Relaxed point defects in K3Au4Te4 (P63/mmc)

Each is one defect in a periodic cell, named by the atoms that it adds and removes. Nearby atoms may have rearranged, and its site needn't be the most stable one. Unless it was free, the lattice is the bulk crystal's, which may come from another functional.

One K vacancy (Au24K17Te24), relaxed in r2SCAN:
65
Lattice="0 0 10.1425 13.8655 8.0052 0 -13.8655 8.0052 0" pbc="T T T"
K -2.311 4.003 0
K -6.966 4.097 0.012
K 0.015 8.005 0
K 9.229 8.005 0
K -2.311 12.008 0
K 2.344 12.103 0.012
Te -2.306 1.335 2.539
Au -4.63 2.673 2.539
Te 0.007 5.328 2.529
Te 4.622 5.342 2.522
Te -9.244 5.365 2.544
Au -2.307 6.678 2.543
Au 2.32 6.677 2.531
Au 6.923 6.677 2.531
Au 11.55 6.678 2.543
Te -11.549 9.327 2.504
Te -6.938 9.327 2.504
Te -2.316 9.34 2.539
Te 2.328 9.342 2.53
Te 6.916 9.342 2.53
Au 0.009 10.678 2.539
Te -4.629 13.333 2.529
Au 0.017 2.643 2.567
Te -4.616 5.351 2.551
Au -11.567 6.677 2.559
Au -6.921 6.677 2.559
Au -4.639 10.648 2.567
Au -9.244 10.667 2.558
Au 4.622 10.701 2.564
Te -0.006 13.356 2.551
K -6.946 4.031 5.08
K -2.311 4.003 5.071
K 2.324 3.974 5.063
K -9.244 8.005 5.071
K 0.019 8.005 5.071
K 9.224 8.005 5.071
K -6.946 11.979 5.063
K -2.311 12.008 5.071
K 2.324 12.036 5.08
Au 2.299 1.328 7.584
Te -4.629 2.677 7.614
Te -0.006 2.654 7.591
Au -9.244 5.343 7.584
Au 0.009 5.333 7.603
Au 4.622 5.309 7.578
Au 9.235 5.333 7.603
Au -4.639 5.362 7.575
Te -11.549 6.684 7.638
Te -6.938 6.684 7.638
Te -2.316 6.671 7.604
Te 2.328 6.668 7.612
Te 6.916 6.668 7.612
Au -6.921 9.334 7.584
Au -2.307 9.332 7.599
Au 2.32 9.333 7.612
Au 6.923 9.333 7.612
Au 11.55 9.332 7.599
Te -9.244 10.646 7.598
Te -4.616 10.66 7.591
Te 0.007 10.683 7.614
Te 4.622 10.668 7.621
Au 0.017 13.368 7.575
Te -2.306 14.676 7.604
K 2.344 3.908 10.131
K -6.966 11.913 10.131
